Relaxed structures: P42/mnm GeO2(110) on P42/mnm MnO2(110)

1 cell of GeO2(110) on 1 of MnO2(110), with [001] along [001]; the film is strained by −0.4% and −0.4% in the plane and +0.4% along its normal. The learned potential PET-MAD placed the film on the substrate, for up to three pairs of terminations. DFT then relaxed up to 6 Å on each side of the interface, with the rest of the substrate held and the rest of the film rigid, and the same atoms of each slab alone.

The interface (12 Ge, 14 Mn and 52 O atoms), relaxed in r2SCAN+rVV10:
78
Lattice="2.8625 0 0 0 6.1953 0 0 0 53.76" pbc="T T F"
O 1.429 0.004 6.95
O 2.861 4.243 8.047
Mn 2.861 6.193 8.028
O 0 1.947 8.055
Mn 1.431 3.096 8.347
O 1.431 6.192 9.395
O 1.431 3.098 10.143
O 2.862 1.22 11.323
O 0 4.974 11.327
Mn 1.431 6.194 11.268
Mn 0 3.097 11.384
O 1.431 3.098 12.546
O 1.431 0 13.22
Mn 0 0 14.432
O 0 1.886 14.432
Mn 1.431 3.098 14.432
O 0 4.309 14.432
O 1.431 0 15.644
O 1.431 3.098 16.318
Mn 1.431 0 17.53
O 0 1.212 17.53
Mn 0 3.098 17.53
O 0 4.984 17.53
O 1.431 3.098 18.742
O 1.431 0 19.416
Mn 0 0 20.628
O 0 1.886 20.628
Mn 1.431 3.098 20.628
O 0 4.309 20.628
O 1.431 0 21.839
O 1.431 3.098 22.514
Mn 1.431 0 23.729
O 0 1.21 23.729
Mn 0 3.098 23.726
O 0 4.986 23.731
O 1.431 3.097 24.94
O 1.431 0.003 25.62
Mn 2.862 0.002 26.829
O 2.862 1.891 26.837
Mn 1.431 3.1 26.829
O 2.862 4.309 26.833
O 1.431 0.002 28.046
O 1.431 3.104 28.733
Ge 1.431 0.006 29.946
O 2.862 1.21 29.949
Ge 2.862 3.104 29.939
O 2.862 4.997 29.952
O 1.431 3.103 31.154
O 1.43 0.007 31.851
Ge 2.862 0.007 33.061
O 2.862 1.901 33.062
Ge 1.43 3.105 33.06
O 2.862 4.309 33.063
O 1.43 0.008 34.271
O 1.43 3.103 34.965
Ge 1.432 0.006 36.18
O 0 1.207 36.181
Ge 2.862 3.104 36.18
O 0.001 5 36.177
O 1.43 3.106 37.394
O 1.43 0.005 38.089
Ge 2.862 0.006 39.303
O 0.001 1.902 39.3
Ge 1.432 3.104 39.303
O 0 4.305 39.304
O 1.43 0.008 40.517
O 1.43 3.103 41.212
O 2.862 1.224 42.426
Ge 2.862 3.103 42.37
O 2.862 4.981 42.421
Ge 1.43 0.005 42.481
O 1.43 3.105 43.612
O 1.431 0.001 44.356
Ge 1.43 3.101 45.408
Ge 2.86 0.003 45.724
O 2.862 1.952 45.698
O 2.861 4.248 45.708
O 1.428 0.008 46.801

The slab of P42/mnm MnO2(110) alone (14 Mn and 28 O atoms), relaxed in r2SCAN+rVV10:
42
Lattice="2.8625 0 0 0 6.1953 0 0 0 34.56" pbc="T T F"
O 1.429 0.004 6.7
O 0 1.947 7.805
O 2.861 4.243 7.798
Mn 2.861 6.193 7.778
Mn 1.431 3.096 8.097
O 1.431 6.192 9.145
O 1.431 3.098 9.893
Mn 1.431 6.194 11.018
O 2.862 1.22 11.073
Mn 0 3.097 11.134
O 0 4.974 11.077
O 1.431 3.098 12.297
O 1.431 0 12.971
Mn 0 0 14.183
O 0 1.886 14.183
Mn 1.431 3.098 14.183
O 0 4.309 14.183
O 1.431 0 15.394
O 1.431 3.098 16.069
Mn 1.431 0 17.28
O 0 1.212 17.28
Mn 0 3.098 17.28
O 0 4.984 17.28
O 1.431 3.098 18.492
O 1.431 0 19.166
Mn 0 0 20.378
O 0 1.886 20.378
Mn 1.431 3.098 20.378
O 0 4.309 20.378
O 1.431 0 21.59
O 1.431 3.098 22.264
Mn 0 3.098 23.443
Mn 1.431 0.001 23.519
O 0 1.223 23.478
O 0 4.974 23.478
O 1.431 3.097 24.684
O 1.431 0.003 25.35
Mn 1.431 3.099 26.467
Mn 0 0.002 26.649
O 0 1.926 26.706
O 0 4.273 26.705
O 1.431 0.002 27.764

The strained slab of P42/mnm GeO2(110) alone (12 Ge and 24 O atoms), relaxed in r2SCAN+rVV10:
36
Lattice="2.8625 0 0 0 6.1953 0 0 0 32" pbc="T T F"
O 1.43 3.105 6.935
Ge 2.861 3.106 8.004
O 2.861 1.16 8.055
O 2.862 5.051 8.055
Ge 1.43 0.008 8.332
O 1.43 3.107 9.383
O 1.43 0.008 10.129
Ge 1.43 3.105 11.248
O 2.861 1.887 11.318
O 2.862 4.324 11.32
Ge 2.861 0.008 11.368
O 1.43 0.009 12.529
O 1.43 3.103 13.224
Ge 1.431 0.007 14.438
O 0 1.208 14.44
Ge 2.862 3.104 14.438
O 0.001 5.001 14.435
O 1.43 3.107 15.652
O 1.43 0.005 16.347
Ge 2.862 0.007 17.561
O 0.001 1.903 17.558
Ge 1.431 3.104 17.561
O 0 4.305 17.563
O 1.43 0.009 18.776
O 1.43 3.103 19.47
Ge 2.861 3.103 20.628
Ge 1.43 0.005 20.739
O 2.861 1.224 20.684
O 2.862 4.982 20.679
O 1.43 3.105 21.871
O 1.431 0.002 22.614
Ge 1.429 3.102 23.666
Ge 2.86 0.004 23.982
O 2.862 1.953 23.956
O 2.86 4.248 23.967
O 1.427 0.009 25.06
